Relaxed structures from a DFT study of Be on Fe's site in Fe (Im-3m)

They can include metastable forms and reference structures, such as a clean host or a free molecule. Learned potentials proposed many of the starting structures, and made any amorphous part.

A periodic cell (BeFe127, net moment 283.7 μB), relaxed in RPBE:
128
Lattice="0 11.4422 0 11.4422 0 0 0 0 -11.4422" pbc="T T T"
Fe 0.001 0 -11.419
Fe 2.856 0 -11.439
Fe 8.588 0 -11.438
Fe 0 2.855 -11.439
Fe 0.001 8.587 -11.439
Fe 1.414 1.414 -9.998
Fe 4.286 1.427 -10.011
Fe 7.158 1.428 -10.011
Fe 10.029 1.414 -9.998
Fe 1.428 4.285 -10.011
Fe 4.29 4.29 -10.013
Fe 7.153 4.29 -10.013
Fe 10.016 4.285 -10.011
Fe 1.428 7.157 -10.011
Fe 4.29 7.153 -10.013
Fe 7.153 7.153 -10.013
Fe 10.016 7.158 -10.011
Fe 1.414 10.029 -9.998
Fe 4.286 10.016 -10.011
Fe 7.158 10.015 -10.011
Fe 10.029 10.029 -9.997
Be 0.001 0.001 -8.583
Fe 2.836 0 -8.584
Fe 5.722 0 -8.584
Fe 8.607 0.001 -8.583
Fe 0.001 2.836 -8.583
Fe 2.856 2.856 -8.584
Fe 5.722 2.86 -8.584
Fe 8.587 2.856 -8.583
Fe 0.001 5.721 -8.584
Fe 2.861 5.721 -8.584
Fe 5.722 5.722 -8.583
Fe 8.583 5.721 -8.583
Fe 0.001 8.607 -8.583
Fe 2.856 8.588 -8.583
Fe 5.722 8.583 -8.584
Fe 8.588 8.588 -8.584
Fe 1.414 1.414 -7.169
Fe 4.286 1.427 -7.156
Fe 7.158 1.428 -7.156
Fe 10.029 1.414 -7.17
Fe 1.428 4.285 -7.156
Fe 4.29 4.29 -7.154
Fe 7.153 4.29 -7.154
Fe 10.016 4.285 -7.156
Fe 1.428 7.157 -7.157
Fe 4.29 7.153 -7.154
Fe 7.153 7.153 -7.154
Fe 10.016 7.157 -7.156
Fe 1.415 10.028 -7.17
Fe 4.285 10.015 -7.157
Fe 7.158 10.015 -7.156
Fe 10.029 10.029 -7.17
Fe 0.001 0.001 -5.748
Fe 2.856 0 -5.728
Fe 5.722 0 -5.724
Fe 8.588 0 -5.728
Fe 0.001 2.855 -5.728
Fe 2.863 2.863 -5.721
Fe 5.722 2.862 -5.722
Fe 8.58 2.863 -5.721
Fe 0.001 5.721 -5.723
Fe 2.862 5.721 -5.722
Fe 5.722 5.721 -5.725
Fe 8.581 5.721 -5.722
Fe 0.001 8.587 -5.729
Fe 2.863 8.58 -5.721
Fe 5.722 8.581 -5.722
Fe 8.58 8.58 -5.721
Fe 1.428 1.427 -4.298
Fe 4.29 1.43 -4.294
Fe 7.153 1.43 -4.294
Fe 10.016 1.427 -4.299
Fe 1.43 4.29 -4.294
Fe 4.294 4.294 -4.29
Fe 7.149 4.294 -4.29
Fe 10.013 4.29 -4.294
Fe 4.294 7.149 -4.29
Fe 7.149 7.149 -4.29
Fe 1.43 7.153 -4.294
Fe 10.013 7.153 -4.294
Fe 1.428 10.015 -4.298
Fe 4.29 10.013 -4.294
Fe 7.153 10.013 -4.294
Fe 10.016 10.015 -4.299
Fe 0.001 0 -2.862
Fe 2.861 0 -2.862
Fe 5.722 0 -2.862
Fe 8.583 0 -2.862
Fe 0.001 2.86 -2.862
Fe 2.862 2.862 -2.862
Fe 5.722 2.859 -2.862
Fe 8.581 2.862 -2.862
Fe 0.001 5.721 -2.862
Fe 2.859 5.721 -2.862
Fe 5.722 5.721 -2.862
Fe 8.584 5.721 -2.862
Fe 0.001 8.583 -2.863
Fe 2.862 8.581 -2.862
Fe 5.722 8.584 -2.862
Fe 8.581 8.581 -2.862
Fe 1.428 1.428 -1.427
Fe 4.29 1.43 -1.431
Fe 7.153 1.43 -1.431
Fe 10.016 1.428 -1.427
Fe 1.43 4.29 -1.431
Fe 4.294 4.294 -1.435
Fe 7.149 4.294 -1.435
Fe 10.013 4.29 -1.431
Fe 4.294 7.149 -1.435
Fe 7.149 7.149 -1.435
Fe 1.43 7.153 -1.431
Fe 10.013 7.153 -1.431
Fe 1.428 10.015 -1.427
Fe 4.29 10.013 -1.431
Fe 7.153 10.013 -1.431
Fe 10.016 10.015 -1.426
Fe 5.722 0 -0.001
Fe 2.863 2.863 -0.004
Fe 5.722 2.862 -0.003
Fe 8.58 2.863 -0.004
Fe 0.001 5.721 -0.001
Fe 2.862 5.721 -0.003
Fe 5.722 5.721 0
Fe 8.581 5.721 -0.003
Fe 2.863 8.58 -0.004
Fe 5.722 8.581 -0.003
Fe 8.58 8.58 -0.004

A periodic cell (BeFe127, net moment 284 μB), relaxed in RPBE:
128
Lattice="0 11.4422 0 11.4422 0 0 0 0 -11.4422" pbc="T T T"
Fe 0 0 -11.419
Fe 2.855 0 -11.437
Fe 5.721 0 -11.441
Fe 8.587 0 -11.437
Fe 0 2.855 -11.437
Fe 0 5.721 -11.441
Fe 5.721 5.721 -11.439
Fe 0 8.587 -11.437
Fe 1.413 1.413 -9.994
Fe 4.285 1.427 -10.009
Fe 7.157 1.427 -10.009
Fe 10.03 1.413 -9.994
Fe 1.427 4.285 -10.009
Fe 4.29 4.29 -10.011
Fe 7.153 4.29 -10.011
Fe 10.015 4.285 -10.009
Fe 1.427 7.157 -10.009
Fe 4.29 7.153 -10.011
Fe 7.153 7.153 -10.011
Fe 10.015 7.157 -10.009
Fe 1.413 10.03 -9.994
Fe 4.285 10.015 -10.009
Fe 7.157 10.015 -10.009
Fe 10.03 10.03 -9.994
Be 0 0 -8.582
Fe 2.837 0 -8.582
Fe 5.721 0 -8.582
Fe 8.605 0 -8.582
Fe 0 2.837 -8.582
Fe 2.855 2.855 -8.582
Fe 5.721 2.859 -8.582
Fe 8.587 2.855 -8.582
Fe 0 5.721 -8.582
Fe 2.859 5.721 -8.582
Fe 5.721 5.721 -8.582
Fe 8.583 5.721 -8.582
Fe 0 8.605 -8.582
Fe 2.855 8.587 -8.582
Fe 5.721 8.583 -8.582
Fe 8.587 8.587 -8.582
Fe 1.413 1.413 -7.169
Fe 4.285 1.427 -7.155
Fe 7.157 1.427 -7.155
Fe 10.03 1.413 -7.169
Fe 1.427 4.285 -7.155
Fe 4.29 4.29 -7.152
Fe 7.153 4.29 -7.152
Fe 10.015 4.285 -7.155
Fe 1.427 7.157 -7.155
Fe 4.29 7.153 -7.152
Fe 7.153 7.153 -7.152
Fe 10.015 7.157 -7.155
Fe 1.413 10.03 -7.169
Fe 4.285 10.015 -7.155
Fe 7.157 10.015 -7.155
Fe 10.03 10.03 -7.169
Fe 0 0 -5.744
Fe 2.855 0 -5.727
Fe 5.721 0 -5.722
Fe 8.587 0 -5.727
Fe 0 2.855 -5.727
Fe 2.862 2.862 -5.72
Fe 5.721 2.862 -5.72
Fe 8.58 2.862 -5.72
Fe 0 5.721 -5.722
Fe 2.862 5.721 -5.72
Fe 5.721 5.721 -5.724
Fe 8.581 5.721 -5.72
Fe 0 8.587 -5.727
Fe 2.862 8.58 -5.72
Fe 5.721 8.581 -5.72
Fe 8.58 8.58 -5.72
Fe 1.427 1.427 -4.297
Fe 4.29 1.429 -4.292
Fe 7.153 1.429 -4.292
Fe 10.015 1.427 -4.297
Fe 1.429 4.29 -4.292
Fe 4.294 4.294 -4.288
Fe 7.149 4.294 -4.288
Fe 10.013 4.29 -4.292
Fe 4.294 7.149 -4.288
Fe 7.149 7.149 -4.288
Fe 1.429 7.153 -4.292
Fe 10.013 7.153 -4.292
Fe 1.427 10.015 -4.297
Fe 4.29 10.013 -4.292
Fe 7.153 10.013 -4.292
Fe 10.015 10.015 -4.297
Fe 0 0 -2.861
Fe 2.859 0 -2.861
Fe 5.721 0 -2.861
Fe 8.583 0 -2.861
Fe 0 2.859 -2.861
Fe 2.862 2.862 -2.861
Fe 5.721 2.858 -2.861
Fe 8.581 2.862 -2.861
Fe 0 5.721 -2.861
Fe 2.858 5.721 -2.861
Fe 5.721 5.721 -2.861
Fe 8.585 5.721 -2.861
Fe 0 8.583 -2.861
Fe 2.862 8.581 -2.861
Fe 5.721 8.585 -2.861
Fe 8.581 8.581 -2.861
Fe 1.427 1.427 -1.424
Fe 4.29 1.429 -1.429
Fe 7.153 1.429 -1.429
Fe 10.015 1.427 -1.424
Fe 1.429 4.29 -1.429
Fe 4.294 4.294 -1.433
Fe 7.149 4.294 -1.433
Fe 10.013 4.29 -1.429
Fe 4.294 7.149 -1.433
Fe 7.149 7.149 -1.433
Fe 1.429 7.153 -1.429
Fe 10.013 7.153 -1.429
Fe 1.427 10.015 -1.424
Fe 4.29 10.013 -1.429
Fe 7.153 10.013 -1.429
Fe 10.015 10.015 -1.424
Fe 2.862 2.862 -0.002
Fe 5.721 2.862 -0.001
Fe 8.58 2.862 -0.002
Fe 2.862 5.721 -0.001
Fe 8.581 5.721 -0.001
Fe 2.862 8.58 -0.002
Fe 5.721 8.581 -0.001
Fe 8.58 8.58 -0.002

A periodic cell (BeFe127, net moment 265.1 μB), relaxed in PBEsol:
128
Lattice="0 11.1466 0 11.1466 0 0 0 0 -11.1466" pbc="T T T"
Fe 0 0 -11.113
Fe 2.782 0 -11.142
Fe 5.573 0 -11.145
Fe 8.365 0 -11.142
Fe 0 2.782 -11.142
Fe 2.785 2.785 -11.145
Fe 8.361 2.785 -11.145
Fe 0 5.573 -11.145
Fe 5.573 5.573 -11.145
Fe 0 8.365 -11.142
Fe 2.785 8.361 -11.145
Fe 8.361 8.361 -11.145
Fe 4.177 1.392 -9.752
Fe 6.969 1.392 -9.752
Fe 1.392 4.177 -9.752
Fe 4.179 4.179 -9.752
Fe 6.968 4.179 -9.752
Fe 9.755 4.177 -9.752
Fe 1.392 6.969 -9.752
Fe 4.179 6.968 -9.752
Fe 6.968 6.968 -9.752
Fe 9.755 6.969 -9.752
Fe 4.177 9.755 -9.752
Fe 6.969 9.755 -9.752
Fe 1.386 1.386 -9.746
Fe 9.761 1.386 -9.746
Fe 1.386 9.761 -9.746
Fe 9.761 9.761 -9.746
Be 0 0 -8.36
Fe 2.753 0 -8.36
Fe 5.573 0 -8.36
Fe 8.394 0 -8.36
Fe 0 2.753 -8.36
Fe 2.782 2.782 -8.36
Fe 5.573 2.785 -8.36
Fe 8.365 2.782 -8.36
Fe 0 5.573 -8.36
Fe 2.785 5.573 -8.36
Fe 5.573 5.573 -8.36
Fe 8.362 5.573 -8.36
Fe 0 8.394 -8.36
Fe 2.782 8.365 -8.36
Fe 5.573 8.362 -8.36
Fe 8.365 8.365 -8.36
Fe 1.386 1.386 -6.974
Fe 4.177 1.392 -6.968
Fe 6.969 1.392 -6.968
Fe 9.761 1.386 -6.974
Fe 1.392 4.177 -6.968
Fe 4.179 4.179 -6.967
Fe 6.968 4.179 -6.967
Fe 9.755 4.177 -6.968
Fe 1.392 6.969 -6.968
Fe 4.179 6.968 -6.967
Fe 6.968 6.968 -6.967
Fe 9.755 6.969 -6.968
Fe 1.386 9.761 -6.974
Fe 4.177 9.755 -6.968
Fe 6.969 9.755 -6.968
Fe 9.761 9.761 -6.974
Fe 0 0 -5.607
Fe 2.782 0 -5.578
Fe 5.573 0 -5.575
Fe 8.365 0 -5.578
Fe 0 2.782 -5.578
Fe 2.785 2.785 -5.575
Fe 5.573 2.786 -5.574
Fe 8.361 2.785 -5.575
Fe 0 5.573 -5.575
Fe 2.786 5.573 -5.574
Fe 5.573 5.573 -5.575
Fe 8.361 5.573 -5.574
Fe 0 8.365 -5.578
Fe 2.785 8.361 -5.575
Fe 5.573 8.361 -5.574
Fe 8.361 8.361 -5.575
Fe 1.392 1.392 -4.183
Fe 4.179 1.393 -4.181
Fe 6.968 1.393 -4.181
Fe 9.755 1.392 -4.183
Fe 1.393 4.179 -4.181
Fe 4.18 4.18 -4.179
Fe 6.966 4.18 -4.179
Fe 9.754 4.179 -4.181
Fe 1.393 6.968 -4.181
Fe 4.18 6.966 -4.179
Fe 6.966 6.966 -4.179
Fe 9.754 6.968 -4.181
Fe 1.392 9.755 -4.183
Fe 4.179 9.754 -4.181
Fe 6.968 9.754 -4.181
Fe 9.755 9.755 -4.183
Fe 0 0 -2.787
Fe 2.785 0 -2.787
Fe 5.573 0 -2.787
Fe 8.362 0 -2.787
Fe 0 2.785 -2.787
Fe 2.786 2.786 -2.787
Fe 5.573 2.785 -2.787
Fe 8.361 2.786 -2.787
Fe 0 5.573 -2.787
Fe 2.785 5.573 -2.787
Fe 5.573 5.573 -2.787
Fe 8.361 5.573 -2.787
Fe 0 8.362 -2.787
Fe 2.786 8.361 -2.787
Fe 5.573 8.361 -2.787
Fe 8.361 8.361 -2.787
Fe 1.392 1.392 -1.39
Fe 4.179 1.393 -1.392
Fe 6.968 1.393 -1.392
Fe 9.755 1.392 -1.39
Fe 1.393 4.179 -1.392
Fe 4.18 4.18 -1.394
Fe 6.966 4.18 -1.394
Fe 9.754 4.179 -1.392
Fe 1.393 6.968 -1.392
Fe 4.18 6.966 -1.394
Fe 6.966 6.966 -1.394
Fe 9.754 6.968 -1.392
Fe 1.392 9.755 -1.39
Fe 4.179 9.754 -1.392
Fe 6.968 9.754 -1.392
Fe 9.755 9.755 -1.39
Fe 5.573 2.786 0.001
Fe 2.786 5.573 0.001
Fe 8.361 5.573 0.001
Fe 5.573 8.361 0.001
